Relaxed point defects in Lu2WO6 (P2/c)

Each is one defect in a periodic cell, named by the atoms that it adds and removes. Nearby atoms may have rearranged, and its site needn't be the most stable one. Unless it was free, the lattice is the bulk crystal's, which may come from another functional.

One O vacancy (Lu16O47W8, charge +2), loosely relaxed in r2SCAN:
71
Lattice="7.5362 -5.2583 -0.0022 7.5362 5.2583 -0.0022 -2.8454 0 10.8272" pbc="T T T"
O 6.375 -3.426 0.581
O 6.461 1.858 0.564
O 9.936 0.131 0.784
Lu 5.057 -1.661 0.852
Lu 5.097 3.615 0.861
O 10.584 -2.432 1.112
O 10.511 2.807 1.073
W 8.801 3.837 1.094
O 2.184 0.125 1.211
W 8.867 -1.325 1.258
O 7.109 -0.801 1.27
O 7.163 4.572 1.384
O 8.52 -2.799 2.539
O 12.252 -0.163 2.451
O 4.721 -0.141 2.46
O 8.472 2.657 2.553
Lu 6.666 -4.162 2.725
Lu 6.823 0.928 2.728
Lu 10.572 1.249 2.722
Lu 3.219 1.429 2.769
O 5.081 -2.684 2.938
O 8.902 -0.188 2.997
O 5.189 2.558 2.953
O 6.613 4.553 4.137
W 4.693 -1.255 4.21
O 6.469 -0.769 4.21
W 4.831 4.017 4.227
O 3.04 -2.408 4.301
O 3.133 2.921 4.357
Lu 8.549 -1.666 4.597
O 3.505 0.163 4.635
O 11.302 0.212 4.675
Lu 8.533 3.487 4.71
O 7.217 -3.429 4.89
O 7.235 1.774 4.885
O 4.905 -1.791 5.969
O 5.057 3.441 5.968
O 0.959 -0.191 6.193
O 8.567 -0.173 6.188
Lu 3.632 -3.594 6.306
Lu 3.652 1.667 6.299
O 9.111 -2.862 6.547
O 5.667 0.702 6.631
O 9.099 2.403 6.558
O 5.68 -4.489 6.66
W 7.442 -3.976 6.662
W 7.421 1.23 6.677
O 3.268 0.182 7.897
O 10.848 0.177 7.895
O 7.032 2.664 7.913
O 7.044 -2.577 7.967
Lu 9.187 -1.283 8.139
Lu 5.38 -0.994 8.148
Lu 5.395 4.305 8.095
Lu 1.615 -1.26 8.159
O 3.764 -2.558 8.378
O 7.484 0.122 8.377
O -0.063 0.154 8.42
O 3.753 2.707 8.351
W 3.36 -3.981 9.63
O 5.095 0.711 9.621
W 3.343 1.28 9.616
O 5.11 -4.56 9.692
O 1.678 -2.846 9.717
O 1.685 2.418 9.737
Lu 7.155 -3.617 10.015
Lu 7.186 1.568 9.958
O 9.782 -0.156 10.098
O 2.195 -0.127 10.13
O 5.784 3.352 10.2
O 5.814 -1.867 10.328

One O vacancy (Lu16O47W8, charge +1, atomic moments summing to 0.9 μB), loosely relaxed in r2SCAN:
71
Lattice="7.5362 -5.2583 -0.0022 7.5362 5.2583 -0.0022 -2.8454 0 10.8272" pbc="T T T"
O 6.371 -3.421 0.58
O 6.463 1.859 0.561
O 9.927 0.132 0.783
Lu 5.05 -1.662 0.859
Lu 5.112 3.621 0.863
O 10.597 -2.425 1.111
O 10.542 2.787 1.074
W 8.803 3.835 1.1
O 2.196 0.147 1.168
W 8.863 -1.327 1.251
O 7.102 -0.8 1.274
O 7.151 4.594 1.392
O 12.244 -0.163 2.443
O 8.517 -2.801 2.548
O 4.727 -0.132 2.458
O 8.468 2.655 2.567
Lu 6.664 -4.172 2.719
Lu 6.825 0.925 2.732
Lu 10.568 1.25 2.719
Lu 3.212 1.426 2.754
O 5.086 -2.685 2.946
O 8.896 -0.183 3.006
O 5.187 2.555 2.952
O 6.618 4.557 4.141
W 4.685 -1.252 4.209
O 6.473 -0.766 4.212
W 4.835 4.016 4.231
O 3.033 -2.421 4.314
O 3.121 2.919 4.352
Lu 8.541 -1.661 4.595
O 3.488 0.167 4.63
O 11.302 0.213 4.677
Lu 8.532 3.48 4.707
O 7.218 -3.431 4.893
O 7.233 1.775 4.887
O 4.898 -1.794 5.982
O 5.049 3.433 5.98
O 0.963 -0.193 6.193
O 8.58 -0.171 6.192
Lu 3.635 -3.596 6.299
Lu 3.651 1.67 6.287
O 9.112 -2.861 6.549
O 5.66 0.706 6.64
O 9.106 2.4 6.562
O 5.681 -4.495 6.664
W 7.442 -3.977 6.665
W 7.421 1.229 6.679
O 3.263 0.184 7.893
O 10.851 0.169 7.894
O 7.04 2.669 7.906
O 7.047 -2.578 7.968
Lu 9.186 -1.282 8.14
Lu 5.381 -0.999 8.145
Lu 5.397 4.295 8.104
Lu 1.615 -1.262 8.158
O 3.748 2.707 8.347
O 3.761 -2.557 8.376
O 7.479 0.12 8.382
O -0.057 0.156 8.422
W 3.359 -3.982 9.628
O 5.094 0.71 9.616
W 3.345 1.281 9.616
O 5.113 -4.556 9.684
O 1.679 -2.843 9.709
O 1.684 2.415 9.736
Lu 7.148 -3.625 10.035
Lu 7.187 1.583 9.975
O 9.772 -0.156 10.095
O 2.201 -0.13 10.128
O 5.815 3.352 10.179
O 5.817 -1.87 10.311

One Lu vacancy (Lu15O48W8, charge -3), loosely relaxed in r2SCAN:
71
Lattice="7.5362 -5.2583 -0.0022 7.5362 5.2583 -0.0022 -2.8454 0 10.8272" pbc="T T T"
O 6.354 -3.441 0.554
O 6.442 1.778 0.573
Lu 5.085 -1.66 0.837
O 2.443 0.138 0.796
O 9.896 0.231 0.752
Lu 5.113 3.558 0.839
W 8.924 -1.333 1.145
O 10.561 2.832 1.126
W 8.919 4.01 1.196
O 7.128 4.522 1.235
O 10.601 -2.25 1.31
O 7.114 -0.801 1.291
O 4.709 -0.196 2.441
O 12.255 -0.187 2.44
O 8.461 -2.763 2.472
O 8.489 2.542 2.497
Lu 6.845 -4.293 2.722
Lu 6.891 0.932 2.685
Lu 10.553 1.244 2.707
Lu 3.035 1.272 2.658
O 5.17 -2.724 2.94
O 5.205 2.519 2.942
O 1.383 -0.175 3
O 8.919 -0.188 3.005
W 4.76 -1.28 4.177
O 6.519 -0.756 4.21
W 4.761 3.966 4.16
O 6.523 4.497 4.185
O 3.084 -2.414 4.289
O 3.099 2.843 4.286
Lu 8.548 -1.719 4.552
O 3.698 0.195 4.631
Lu 8.564 3.618 4.564
O 11.221 0.176 4.653
O 7.248 -3.479 4.868
O 7.253 1.819 4.869
O 4.98 3.442 5.936
O 4.915 -1.795 5.962
O 8.534 -0.179 6.146
O 1.094 -0.139 6.116
Lu 3.646 -3.598 6.264
Lu 3.657 1.666 6.264
O 9.17 -2.856 6.528
O 9.13 2.416 6.54
O 5.657 -4.492 6.638
O 5.706 0.726 6.634
W 7.462 1.272 6.635
W 7.44 -3.972 6.718
O 7.063 -2.397 7.668
O 10.759 0.184 7.827
O 3.301 0.189 7.852
O 7.036 2.73 7.868
Lu 9.132 -1.304 8.144
Lu 1.618 -1.228 8.099
Lu 5.409 4.32 8.121
Lu 5.407 -0.981 8.151
O 3.776 -2.557 8.35
O -0.05 0.187 8.269
O 3.813 2.716 8.286
O 7.527 0.207 8.38
O 5.013 -4.621 9.63
W 3.356 -4.001 9.606
O 5.122 0.783 9.563
W 3.323 1.297 9.604
O 1.644 -2.805 9.685
O 1.808 2.437 9.731
Lu 7.147 1.683 9.966
O 2.323 -0.21 10.054
O 9.749 -0.165 10.087
O 5.835 -1.772 10.267
O 5.831 3.429 10.264

One Lu vacancy (Lu15O48W8, charge -2, atomic moments summing to 0.9 μB), loosely relaxed in r2SCAN:
71
Lattice="7.5362 -5.2583 -0.0022 7.5362 5.2583 -0.0022 -2.8454 0 10.8272" pbc="T T T"
O 6.399 -3.45 0.547
O 6.434 1.776 0.571
O 9.904 0.226 0.745
O 2.425 0.151 0.796
Lu 5.108 3.551 0.841
Lu 5.104 -1.679 0.861
W 8.925 -1.332 1.13
O 10.559 2.84 1.126
W 8.919 4.01 1.187
O 7.128 4.516 1.221
O 10.597 -2.252 1.31
O 7.115 -0.798 1.294
O 12.261 -0.186 2.435
O 8.462 -2.749 2.478
O 4.699 -0.197 2.458
O 8.481 2.556 2.508
Lu 6.854 -4.298 2.675
Lu 6.885 0.935 2.686
Lu 10.56 1.249 2.699
Lu 3.025 1.273 2.665
O 5.212 2.528 2.946
O 5.176 -2.725 2.952
O 1.366 -0.164 3.015
O 8.917 -0.16 2.997
W 4.75 -1.275 4.181
O 6.51 -0.749 4.219
W 4.775 3.975 4.153
O 6.528 4.528 4.194
O 3.079 -2.42 4.286
O 3.112 2.843 4.294
Lu 8.584 -1.661 4.516
Lu 8.552 3.592 4.548
O 11.218 0.173 4.648
O 3.643 0.173 4.661
O 7.243 -3.431 4.844
O 7.251 1.819 4.872
O 4.995 3.452 5.938
O 4.917 -1.805 5.965
O 0.945 -0.17 6.237
O 8.543 -0.169 6.153
Lu 3.63 -3.602 6.251
Lu 3.672 1.684 6.263
O 9.154 -2.855 6.511
O 9.132 2.429 6.529
W 7.381 -3.856 6.636
O 5.704 0.734 6.63
W 7.457 1.275 6.639
O 5.651 -4.469 6.656
O 7.046 -2.406 7.714
O 3.299 0.178 7.845
O 10.769 0.179 7.822
O 7.051 2.723 7.883
Lu 9.147 -1.296 8.148
Lu 5.379 4.268 8.1
Lu 1.725 -1.322 8.158
Lu 5.388 -0.952 8.159
O 0.031 0.149 8.201
O 3.794 2.713 8.285
O 3.772 -2.559 8.354
O 7.518 0.195 8.377
O 5.064 -4.625 9.584
W 3.395 -4.022 9.608
O 5.111 0.794 9.561
W 3.307 1.291 9.613
O 1.661 -2.846 9.72
O 1.793 2.425 9.725
Lu 7.142 1.677 9.97
O 2.326 -0.229 10.07
O 9.788 -0.182 10.083
O 5.826 -1.773 10.257
O 5.834 3.43 10.255

One W vacancy (Lu16O48W7, charge -6), loosely relaxed in r2SCAN:
71
Lattice="7.5362 -5.2583 -0.0022 7.5362 5.2583 -0.0022 -2.8454 0 10.8272" pbc="T T T"
O 6.34 -3.45 0.543
O 6.453 1.849 0.615
O 2.376 0.184 0.722
O 9.982 0.191 0.738
Lu 5.103 -1.673 0.801
Lu 5.096 3.604 0.869
O 10.598 -2.377 1.038
O 10.576 2.853 1.118
W 8.878 -1.297 1.227
W 8.888 3.971 1.248
O 7.103 -0.731 1.279
O 7.133 4.494 1.282
O 8.524 -2.815 2.278
O 4.721 -0.2 2.339
O 12.23 -0.175 2.43
O 8.512 2.496 2.479
Lu 3.081 1.268 2.586
Lu 6.84 0.99 2.717
Lu 10.564 1.247 2.719
Lu 6.781 -4.269 2.776
O 5.121 -2.704 2.86
O 5.193 2.518 2.9
O 1.487 -0.231 2.983
O 8.923 -0.226 2.964
O 10.577 -2.369 4.034
O 6.528 -0.714 4.131
W 4.795 -1.289 4.151
W 4.701 3.927 4.236
O 6.487 4.441 4.198
O 3.097 -2.39 4.286
O 7.256 -3.411 4.53
O 3.846 0.263 4.49
Lu 8.496 -1.827 4.634
O 11.154 0.153 4.641
Lu 1.056 -1.534 4.68
O 7.227 1.874 4.834
O 4.96 -1.735 5.939
O 4.845 3.241 5.891
O 1.758 -0.213 6.121
O 8.346 -0.197 6.138
Lu 3.786 -3.62 6.305
Lu 3.375 1.367 6.281
O 9.422 -2.512 6.435
W 7.403 1.303 6.603
O 9.081 2.371 6.556
O 5.443 -4.67 6.692
O 5.642 0.751 6.652
O 10.562 0.311 7.896
O 6.991 2.721 7.873
O 3.403 0.169 8.049
Lu 5.504 4.371 8.044
Lu 9.045 -1.339 8.109
Lu 1.613 -1.161 8.058
O 7.091 -2.297 8.156
Lu 5.492 -0.966 8.169
O 3.79 -2.513 8.357
O 7.543 0.308 8.396
O 3.795 2.734 8.455
O -0.079 -0.104 8.674
O 5.033 -4.536 9.606
W 3.292 -3.978 9.557
W 3.418 1.317 9.649
O 1.669 -2.794 9.684
O 5.19 0.758 9.69
Lu 7.145 -3.62 9.781
O 1.718 2.371 9.752
Lu 7.166 1.722 9.969
O 9.768 -0.179 10.136
O 2.306 -0.133 10.142
O 5.704 -1.829 10.339
O 5.791 3.399 10.342

One W vacancy (Lu16O48W7, charge -5, atomic moments summing to 0.9 μB), loosely relaxed in r2SCAN:
71
Lattice="7.5362 -5.2583 -0.0022 7.5362 5.2583 -0.0022 -2.8454 0 10.8272" pbc="T T T"
O 6.351 -3.458 0.533
O 6.451 1.844 0.618
O 2.385 0.177 0.731
O 9.971 0.182 0.744
Lu 5.103 -1.672 0.798
Lu 5.085 3.598 0.855
O 10.575 -2.386 1.067
O 10.575 2.85 1.112
W 8.875 -1.299 1.242
W 8.885 3.971 1.241
O 7.103 -0.731 1.279
O 7.123 4.494 1.262
O 4.717 -0.203 2.349
O 8.483 -2.79 2.365
O 12.237 -0.168 2.421
O 8.511 2.506 2.478
Lu 3.068 1.266 2.604
Lu 6.842 0.994 2.72
Lu 10.563 1.25 2.713
Lu 6.764 -4.304 2.751
O 5.131 -2.706 2.866
O 5.19 2.524 2.898
O 1.451 -0.215 2.977
O 8.923 -0.217 2.978
O 10.577 -2.349 4.039
W 4.792 -1.279 4.14
O 6.53 -0.724 4.139
W 4.694 3.926 4.23
O 6.484 4.448 4.197
O 3.091 -2.386 4.283
O 3.838 0.266 4.498
O 7.209 -3.446 4.59
Lu 8.496 -1.818 4.64
O 11.182 0.176 4.647
Lu 1.049 -1.528 4.675
O 7.224 1.88 4.841
O 4.956 -1.744 5.932
O 4.841 3.286 5.91
O 1.746 -0.213 6.121
O 8.376 -0.183 6.128
Lu 3.706 -3.553 6.268
Lu 3.378 1.358 6.302
O 9.409 -2.526 6.42
O 5.496 -4.606 6.646
O 5.643 0.738 6.648
W 7.396 1.296 6.605
O 9.086 2.368 6.569
O 10.727 0.236 7.856
O 6.981 2.724 7.864
Lu 9.065 -1.338 8.093
Lu 1.597 -1.153 8.057
O 3.403 0.146 8.059
Lu 5.483 4.359 8.073
O 7.101 -2.299 8.156
Lu 5.499 -0.971 8.178
O 3.796 -2.539 8.338
O 7.556 0.307 8.387
O 3.794 2.705 8.446
O -0.112 -0.087 8.634
O 5.058 -4.53 9.623
W 3.315 -3.982 9.556
O 1.685 -2.806 9.672
O 5.191 0.748 9.697
W 3.419 1.304 9.656
Lu 7.164 -3.616 9.796
O 1.725 2.388 9.759
Lu 7.171 1.715 9.968
O 9.775 -0.175 10.09
O 2.274 -0.125 10.143
O 5.796 3.402 10.33
O 5.707 -1.846 10.355

One interstitial O atom (Lu16O49W8, charge -2), loosely relaxed in r2SCAN:
73
Lattice="7.5362 -5.2583 -0.0022 7.5362 5.2583 -0.0022 -2.8454 0 10.8272" pbc="T T T"
O 6.413 -3.442 0.489
O 6.443 1.781 0.505
O 2.456 0.143 0.716
O 9.947 0.13 0.685
Lu 5.056 -1.679 0.8
Lu 5.1 3.542 0.829
O 10.547 -2.445 1.045
O 7.082 -0.784 1.128
O 10.542 2.809 1.102
W 8.839 -1.309 1.167
W 8.869 3.981 1.235
O 7.124 4.531 1.235
O 12.131 -0.258 2.303
O 4.739 -0.159 2.386
O 8.471 2.52 2.448
O 8.487 -2.712 2.452
Lu 6.779 0.962 2.664
Lu 10.586 1.204 2.712
Lu 3.092 1.263 2.668
O 5.214 -2.631 2.797
O 8.823 -0.15 2.819
Lu 6.712 -4.319 2.875
O 5.168 2.554 2.886
O 1.46 -0.222 2.958
O 6.621 4.276 4.022
O 6.561 -0.772 4.147
O 3.131 -2.445 4.232
W 4.811 -1.305 4.154
W 12.27 -1.155 4.179
O 3.167 2.726 4.283
O 12.589 0.733 4.426
Lu 8.747 -1.556 4.5
Lu 8.588 3.532 4.527
O 3.743 0.143 4.634
O 10.542 -0.165 4.688
O 7.409 -3.426 4.895
O 7.281 1.739 4.852
O 5.006 -1.87 5.911
O 4.972 3.532 5.955
O 1.037 -0.236 6.14
Lu 11.299 1.481 6.08
O 8.395 -0.298 6.229
Lu 3.74 1.678 6.219
O 9.178 2.312 6.49
W 7.57 -3.976 6.643
W 7.49 1.256 6.638
O 1.702 2.373 6.602
O 5.713 0.744 6.652
O 5.811 -4.466 6.765
O 3.334 0.169 7.811
O 10.874 0.152 7.808
O 7.128 -2.518 7.905
O 7.085 2.729 7.876
Lu 1.704 -1.319 8.057
Lu 9.201 -1.273 8.128
Lu 5.437 -1.01 8.077
Lu 5.454 4.291 8.123
O 3.774 -2.558 8.303
O 3.818 2.705 8.332
O 0.096 0.17 8.397
O 7.549 0.207 8.415
O 5.146 -4.521 9.57
W 3.384 -3.981 9.567
O 5.141 0.713 9.558
W 3.386 1.255 9.553
O 1.682 -2.869 9.667
O 1.72 2.386 9.685
Lu 7.176 -3.606 9.953
O 2.303 -0.2 10.013
O 9.86 -0.2 10.04
Lu 7.148 1.675 9.979
O 5.814 -1.856 10.214
O 5.824 3.441 10.27

One interstitial O atom (Lu16O49W8, charge -1, atomic moments summing to 0.9 μB), loosely relaxed in r2SCAN:
73
Lattice="7.5362 -5.2583 -0.0022 7.5362 5.2583 -0.0022 -2.8454 0 10.8272" pbc="T T T"
O 6.407 -3.454 0.505
O 6.435 1.79 0.514
O 2.456 0.139 0.716
O 9.941 0.135 0.692
Lu 5.065 -1.676 0.804
Lu 5.094 3.555 0.827
O 10.549 -2.442 1.071
O 7.092 -0.782 1.147
O 10.548 2.813 1.078
W 8.846 -1.316 1.175
W 8.874 3.971 1.217
O 7.125 4.517 1.218
O 12.161 -0.236 2.343
O 4.736 -0.166 2.4
O 8.483 2.51 2.439
O 8.47 -2.738 2.453
Lu 6.799 0.948 2.668
Lu 3.071 1.245 2.672
Lu 10.551 1.219 2.661
Lu 6.739 -4.314 2.787
O 5.204 -2.656 2.813
O 1.448 -0.226 2.945
O 8.843 -0.186 2.855
O 5.184 2.548 2.91
O 6.623 4.321 4.022
W 4.793 -1.305 4.148
O 3.138 -2.456 4.235
O 6.552 -0.779 4.153
W 4.75 4.031 4.163
O 3.144 2.764 4.271
Lu 8.667 -1.626 4.512
O 12.598 0.69 4.536
Lu 8.597 3.543 4.525
O 10.685 -0.07 4.609
O 3.713 0.142 4.631
O 7.286 1.755 4.844
O 7.344 -3.442 4.889
O 4.995 -1.85 5.918
O 4.975 3.509 5.938
O 1.033 -0.223 6.139
Lu 3.744 -3.708 6.166
O 8.485 -0.253 6.185
Lu 3.721 1.661 6.226
O 9.179 2.343 6.493
O 9.209 -2.873 6.551
O 5.723 0.741 6.628
W 7.496 1.26 6.623
W 7.554 -3.985 6.657
O 5.794 -4.465 6.797
O 3.338 0.168 7.815
O 10.875 0.151 7.821
O 7.131 -2.517 7.904
O 7.086 2.723 7.864
Lu 1.702 -1.306 8.068
Lu 9.201 -1.276 8.112
Lu 5.435 -0.998 8.08
Lu 5.444 4.275 8.128
O 3.784 -2.567 8.301
O 3.803 2.701 8.32
O 0.094 0.178 8.397
O 7.545 0.192 8.38
O 5.144 -4.527 9.584
W 3.382 -3.988 9.574
O 5.141 0.722 9.561
W 3.384 1.26 9.564
O 1.695 -2.867 9.665
O 1.718 2.395 9.69
Lu 7.181 -3.604 9.958
O 2.306 -0.194 10.022
O 9.842 -0.197 10.042
Lu 7.161 1.666 9.957
O 5.818 -1.856 10.228
O 5.824 3.429 10.259

One interstitial Lu atom (Lu17O48W8, charge +3), loosely relaxed in r2SCAN:
73
Lattice="7.5362 -5.2583 -0.0022 7.5362 5.2583 -0.0022 -2.8454 0 10.8272" pbc="T T T"
O 6.115 -3.412 0.441
Lu 8.101 -3.854 0.615
O 6.455 1.839 0.567
O 2.397 0.244 0.719
O 10.017 0.288 0.711
Lu 5.098 -1.521 0.8
Lu 5.207 3.689 0.88
O 10.615 2.901 1.126
O 7.25 -0.749 1.161
O 10.644 -2.278 1.262
W 9.057 -1.133 1.29
W 8.972 3.868 1.328
O 7.211 4.73 1.306
O 4.777 -0.137 2.428
O 8.431 -2.806 2.47
O 12.286 -0.162 2.5
O 8.477 2.468 2.472
Lu 6.788 0.957 2.705
Lu 3.147 1.28 2.75
Lu 10.676 1.314 2.731
O 5.141 -2.679 2.918
O 5.204 2.564 2.943
Lu 6.595 -4.302 3.046
O 1.575 -0.315 2.963
O 9.051 -0.229 2.988
O 6.562 -0.758 4.143
W 4.797 -1.255 4.219
W 4.736 3.932 4.248
O 3.111 -2.395 4.314
O 3.098 2.83 4.319
O 6.523 4.47 4.297
Lu 8.566 -1.689 4.576
Lu 8.56 3.566 4.598
O 3.726 0.19 4.663
O 11.249 0.18 4.667
O 7.198 1.815 4.83
O 7.171 -3.37 4.917
O 5.029 -1.809 5.96
O 4.931 3.426 6.009
O 8.474 -0.172 6.124
O 1.027 -0.114 6.125
Lu 3.644 -3.538 6.209
Lu 3.631 1.643 6.301
O 9.106 -2.844 6.531
O 9.084 2.422 6.499
W 7.429 -3.978 6.649
O 5.652 0.712 6.625
W 7.391 1.28 6.589
O 5.662 -4.485 6.656
O 10.667 0.241 7.766
O 3.311 0.2 7.928
O 6.985 2.72 7.852
O 7.1 -2.577 7.964
Lu 1.643 -1.219 8.025
Lu 9.072 -1.229 8.062
Lu 5.426 -1 8.131
Lu 5.41 4.289 8.092
O 3.685 -2.481 8.261
O -0.077 0.123 8.332
O 7.451 0.192 8.351
O 3.851 2.703 8.36
W 10.615 1.298 9.373
O 4.89 -4.521 9.49
O 1.583 -2.742 9.595
W 3.44 1.329 9.607
O 5.137 0.654 9.656
O 1.858 2.616 9.739
Lu 0.105 1.563 9.873
Lu 7.106 1.721 9.888
O 9.599 -0.099 10.021
O 2.067 0.056 10.072
O 5.969 -2.079 10.402
O 5.787 3.464 10.368

One interstitial Lu atom (Lu17O48W8, charge +2, atomic moments summing to 0.9 μB), loosely relaxed in r2SCAN:
73
Lattice="7.5362 -5.2583 -0.0022 7.5362 5.2583 -0.0022 -2.8454 0 10.8272" pbc="T T T"
O 6.15 -3.367 0.412
Lu 8.142 -3.868 0.648
O 6.451 1.841 0.568
O 2.446 0.251 0.697
O 10.04 0.263 0.705
Lu 5.064 -1.518 0.801
Lu 5.19 3.688 0.89
O 10.614 2.862 1.113
O 7.216 -0.763 1.168
O 10.626 -2.314 1.253
W 9.019 -1.147 1.287
W 8.956 3.872 1.302
O 7.164 4.757 1.321
O 4.779 -0.142 2.44
O 8.405 -2.813 2.506
O 12.263 -0.171 2.512
O 8.45 2.482 2.496
Lu 6.81 0.956 2.71
Lu 3.15 1.268 2.739
Lu 10.642 1.303 2.719
O 5.139 -2.682 2.917
Lu 6.586 -4.312 3.045
O 1.562 -0.292 2.953
O 9.006 -0.185 3.003
O 5.206 2.563 2.951
W 4.795 -1.26 4.215
O 6.558 -0.761 4.157
W 4.729 3.93 4.249
O 3.109 -2.396 4.311
O 3.096 2.824 4.315
O 6.514 4.472 4.311
Lu 8.571 -1.676 4.564
Lu 8.557 3.566 4.573
O 3.726 0.186 4.667
O 11.238 0.171 4.678
O 7.19 1.815 4.845
O 7.172 -3.368 4.918
O 5.024 -1.812 5.959
O 4.927 3.419 6.011
O 8.48 -0.169 6.129
O 1.036 -0.113 6.117
Lu 3.643 -3.538 6.207
Lu 3.637 1.636 6.3
O 9.119 -2.845 6.529
O 9.087 2.427 6.494
W 7.436 -3.977 6.641
O 5.658 0.708 6.638
W 7.394 1.282 6.602
O 5.666 -4.486 6.657
O 10.684 0.244 7.767
O 7.11 -2.564 7.933
O 3.315 0.201 7.925
O 6.994 2.72 7.855
Lu 1.645 -1.216 8.023
Lu 9.095 -1.223 8.058
Lu 5.417 4.287 8.097
Lu 5.438 -1.01 8.152
O 3.695 -2.482 8.255
O -0.07 0.134 8.33
O 7.469 0.193 8.358
O 3.849 2.704 8.355
W 10.64 1.308 9.39
O 4.9 -4.532 9.504
O 1.585 -2.744 9.579
W 3.439 1.331 9.609
O 5.139 0.663 9.655
O 1.86 2.619 9.736
Lu 0.085 1.599 9.87
Lu 7.123 1.706 9.92
O 9.622 -0.092 10.025
O 2.09 0.046 10.062
O 5.969 -2.087 10.349
O 5.793 3.475 10.339

One interstitial W atom (Lu16O48W9, charge +6), loosely relaxed in r2SCAN:
73
Lattice="7.5362 -5.2583 -0.0022 7.5362 5.2583 -0.0022 -2.8454 0 10.8272" pbc="T T T"
O 6.279 -3.35 0.428
W 8.048 -3.908 0.552
O 6.47 1.812 0.567
O 9.996 0.327 0.674
O 2.169 0.4 0.655
Lu 5.167 -1.484 0.792
Lu 5.219 3.655 0.884
O 3.105 -2.249 1.136
O 7.31 -0.76 1.148
O 10.636 -2.251 1.239
W 9.111 -1.088 1.292
O 7.264 4.944 1.27
W 8.991 3.776 1.361
O 8.327 -3.065 2.225
O 4.763 -0.135 2.389
O 8.436 2.398 2.408
O 12.305 -0.18 2.481
Lu 6.72 0.965 2.72
Lu 3.154 1.272 2.745
Lu 10.739 1.298 2.73
O 5.141 -2.688 2.869
O 1.644 -0.408 2.925
O 5.17 2.54 2.931
O 9.155 -0.405 2.976
Lu 6.56 -4.316 3.113
O 6.569 -0.783 4.104
W 4.795 -1.272 4.194
O 3.12 -2.425 4.29
O 3.06 2.804 4.3
W 4.726 3.903 4.253
O 6.522 4.415 4.289
O 3.728 0.166 4.635
O 11.255 0.166 4.647
Lu 8.586 3.58 4.635
Lu 8.567 -1.668 4.688
O 7.25 1.811 4.807
O 7.203 -3.36 4.923
O 5.033 -1.828 5.927
O 4.908 3.399 5.999
O 1.051 -0.089 6.131
O 8.531 -0.143 6.146
Lu 3.652 -3.549 6.181
Lu 3.605 1.611 6.29
O 9.113 2.433 6.52
O 5.662 -4.49 6.643
O 9.103 -2.83 6.571
O 5.671 0.724 6.571
W 7.409 1.293 6.567
W 7.425 -3.979 6.663
O 10.69 0.24 7.788
O 6.999 2.721 7.833
O 3.327 0.18 7.934
O 7.092 -2.589 8.001
Lu 1.647 -1.206 8.027
Lu 5.423 -0.965 8.017
Lu 5.429 4.267 8.049
Lu 9.062 -1.242 8.089
O 3.756 -2.506 8.301
O -0.093 0.093 8.317
O 7.448 0.19 8.337
O 3.895 2.674 8.364
W 10.582 1.296 9.312
O 4.897 -4.597 9.61
O 1.61 -2.761 9.629
W 3.475 1.325 9.599
O 5.149 0.587 9.662
Lu 0.197 1.517 9.834
Lu 7.077 1.725 9.817
O 1.904 2.647 9.753
O 9.637 -0.056 10.098
O 2.043 0.07 10.071
O 5.746 3.444 10.412
O 5.89 -2.382 10.507

One interstitial W atom (Lu16O48W9, charge +5, atomic moments summing to 0.9 μB), loosely relaxed in r2SCAN:
73
Lattice="7.5362 -5.2583 -0.0022 7.5362 5.2583 -0.0022 -2.8454 0 10.8272" pbc="T T T"
O 6.321 -3.322 0.386
W 8.099 -4.059 0.605
O 9.972 0.259 0.628
O 6.475 1.834 0.564
O 2.327 0.327 0.66
Lu 5.137 -1.509 0.794
Lu 5.192 3.664 0.889
O 10.624 2.898 1.102
W 9.068 -1.149 1.228
O 7.27 -0.765 1.152
O 10.646 -2.278 1.254
W 9.003 3.816 1.338
O 7.171 4.86 1.3
O 8.333 -3.102 2.214
O 4.77 -0.142 2.399
O 8.476 2.407 2.445
O 12.26 -0.179 2.494
Lu 6.755 0.96 2.707
Lu 3.173 1.272 2.739
Lu 10.66 1.286 2.731
O 5.118 -2.684 2.867
O 1.617 -0.375 2.92
O 9.13 -0.439 2.941
O 5.186 2.539 2.94
Lu 6.526 -4.299 3.102
O 6.57 -0.782 4.114
W 4.793 -1.27 4.192
W 4.714 3.909 4.247
O 3.116 -2.421 4.297
O 3.063 2.801 4.301
O 6.508 4.432 4.286
O 3.726 0.167 4.641
Lu 8.575 3.58 4.614
Lu 8.577 -1.651 4.683
O 11.23 0.161 4.664
O 7.252 1.804 4.817
O 7.215 -3.353 4.91
O 5.031 -1.825 5.929
O 4.907 3.41 5.999
O 1.043 -0.088 6.127
O 8.556 -0.128 6.15
Lu 3.646 -3.549 6.198
Lu 3.614 1.618 6.292
O 9.108 2.448 6.523
O 5.671 -4.479 6.633
O 9.113 -2.825 6.571
O 5.679 0.731 6.579
W 7.419 1.303 6.587
W 7.432 -3.964 6.659
O 10.747 0.245 7.826
O 6.999 2.734 7.843
O 3.335 0.182 7.918
O 7.092 -2.555 7.973
Lu 1.646 -1.184 8.03
Lu 5.423 -0.958 8.024
Lu 9.102 -1.217 8.087
Lu 5.42 4.28 8.057
O 3.754 -2.502 8.285
O -0.083 0.132 8.324
O 7.466 0.206 8.336
O 3.877 2.684 8.359
W 10.605 1.34 9.367
O 4.931 -4.606 9.633
O 1.608 -2.742 9.619
O 5.146 0.614 9.647
W 3.459 1.327 9.607
Lu 0.133 1.586 9.849
Lu 7.085 1.737 9.849
O 1.888 2.647 9.752
O 9.634 -0.043 10.082
O 2.069 0.066 10.065
O 5.764 3.474 10.387
O 5.886 -2.381 10.515
